Relaxed structures from a DFT study of SiF2 adsorbed on Si(100)-(2×1), with one H on each dimer atom

They can include metastable forms and reference structures, such as a clean host or a free molecule. Learned potentials proposed many of the starting structures, and made any amorphous part.

A slab (F2H24Si57), relaxed in r2SCAN+rVV10 with the first 32 atoms held:
83
Lattice="10.8715 0 0 0 10.8715 0 0 0 27" pbc="T T F"
H 0.806 0.806 5.006
H 6.239 0.804 5
H 1.912 1.912 5.006
H 7.35 1.914 5
H 3.524 3.524 5.006
H 8.957 3.522 5
H 4.63 4.63 5.006
H 10.068 4.632 5
H 0.804 6.239 5
H 6.242 6.242 5.006
H 7.348 7.348 5.006
H 1.914 7.35 5
H 3.522 8.957 5
H 8.959 8.959 5.006
H 4.632 10.068 5
H 10.066 10.066 5.006
Si 0 0 5.928
Si 5.436 0 5.928
Si 2.718 2.718 5.928
Si 8.154 2.718 5.928
Si 0 5.436 5.928
Si 5.436 5.436 5.928
Si 2.718 8.154 5.928
Si 8.154 8.154 5.928
Si 4.077 1.359 7.287
Si 9.513 1.359 7.287
Si 1.359 4.077 7.287
Si 6.795 4.077 7.287
Si 4.077 6.795 7.287
Si 9.513 6.795 7.287
Si 1.359 9.513 7.287
Si 6.795 9.513 7.287
Si 8.132 0.022 8.644
Si 5.459 2.695 8.643
Si 10.85 2.743 8.643
Si 8.178 5.414 8.641
Si 2.694 5.46 8.646
Si 0.023 8.132 8.646
Si 5.411 8.176 8.643
Si 2.74 10.848 8.641
Si 1.357 1.356 9.916
Si 4.077 4.076 9.919
Si 6.798 6.797 9.916
Si 9.513 9.513 9.923
Si 6.796 1.358 10.082
Si 9.522 4.089 10.081
Si 1.358 6.796 10.089
Si 4.066 9.504 10.081
Si 2.718 2.714 11.232
Si 5.441 5.436 11.231
Si 8.156 8.15 11.239
Si 0.005 10.87 11.238
Si 8.166 2.726 11.468
Si -0.001 5.449 11.499
Si 2.705 8.155 11.499
Si 5.428 10.86 11.468
Si 9.592 1.298 12.713
Si 3.997 1.411 12.711
Si 1.425 3.991 12.727
Si 6.743 4.157 12.711
Si 4.164 6.729 12.726
Si 6.857 9.435 12.713
Si 9.437 6.884 12.75
Si 1.27 9.589 12.75
Si 4.981 3.173 13.913
Si 3.292 4.863 13.853
Si 8.626 10.4 13.919
Si 2.212 0.503 13.956
Si 0.508 2.206 13.955
Si 7.651 5.942 13.956
Si 5.949 7.646 13.955
Si 10.318 8.707 13.957
H 2.6 0.136 15.349
H 0.127 2.591 15.346
H 5.324 2.831 15.325
H 2.96 5.194 15.333
H 8.019 5.553 15.349
F 0.527 5.868 15.345
H 5.563 8.026 15.345
H 8.243 10.784 15.311
F 2.287 7.626 15.356
H 10.611 8.416 15.385
Si 1.77 6.378 16.26

A slab (F2H24Si57), relaxed in r2SCAN+rVV10 with the first 32 atoms held:
83
Lattice="10.8715 0 0 0 10.8715 0 0 0 27" pbc="T T F"
H 0.806 0.806 5.006
H 6.239 0.804 5
H 1.912 1.912 5.006
H 7.35 1.914 5
H 3.524 3.524 5.006
H 8.957 3.522 5
H 4.63 4.63 5.006
H 10.068 4.632 5
H 0.804 6.239 5
H 6.242 6.242 5.006
H 7.348 7.348 5.006
H 1.914 7.35 5
H 3.522 8.957 5
H 8.959 8.959 5.006
H 4.632 10.068 5
H 10.066 10.066 5.006
Si 0 0 5.928
Si 5.436 0 5.928
Si 2.718 2.718 5.928
Si 8.154 2.718 5.928
Si 0 5.436 5.928
Si 5.436 5.436 5.928
Si 2.718 8.154 5.928
Si 8.154 8.154 5.928
Si 4.077 1.359 7.287
Si 9.513 1.359 7.287
Si 1.359 4.077 7.287
Si 6.795 4.077 7.287
Si 4.077 6.795 7.287
Si 9.513 6.795 7.287
Si 1.359 9.513 7.287
Si 6.795 9.513 7.287
Si 8.131 0.024 8.642
Si 5.461 2.695 8.644
Si 10.848 2.741 8.643
Si 8.177 5.412 8.644
Si 2.697 5.459 8.642
Si 0.023 8.131 8.644
Si 5.412 8.177 8.644
Si 2.74 10.849 8.644
Si 1.356 1.358 9.918
Si 4.078 4.077 9.918
Si 6.793 6.793 9.918
Si 9.515 9.518 9.917
Si 6.799 1.36 10.085
Si 9.51 4.074 10.085
Si 1.361 6.794 10.082
Si 4.077 9.513 10.085
Si 10.868 0.005 11.24
Si 2.716 2.718 11.228
Si 5.436 5.434 11.238
Si 8.15 8.16 11.227
Si 5.437 0.003 11.482
Si 8.158 2.713 11.493
Si 0.006 5.429 11.478
Si 2.716 8.154 11.485
Si 9.592 1.284 12.743
Si 4 1.439 12.717
Si 1.437 3.997 12.726
Si 6.708 4.134 12.731
Si 4.147 6.715 12.727
Si 9.452 6.881 12.706
Si 6.875 9.445 12.726
Si 1.282 9.589 12.724
Si 2.22 0.504 13.939
Si 3.221 4.927 13.949
Si 7.63 5.967 13.873
Si 5.929 7.664 13.942
Si 10.364 8.664 13.947
Si 0.519 2.206 13.951
Si 4.916 3.219 13.957
Si 8.661 10.366 13.957
H 2.604 0.125 15.331
H 5.27 2.821 15.346
H 2.836 5.31 15.339
H 8.081 5.581 15.296
H 5.58 8.016 15.349
H 10.741 8.268 15.336
H 0.173 2.582 15.352
F 8.201 2.943 15.413
H 8.28 10.727 15.353
Si 8.384 4.058 16.578
F 6.859 4.17 17.081
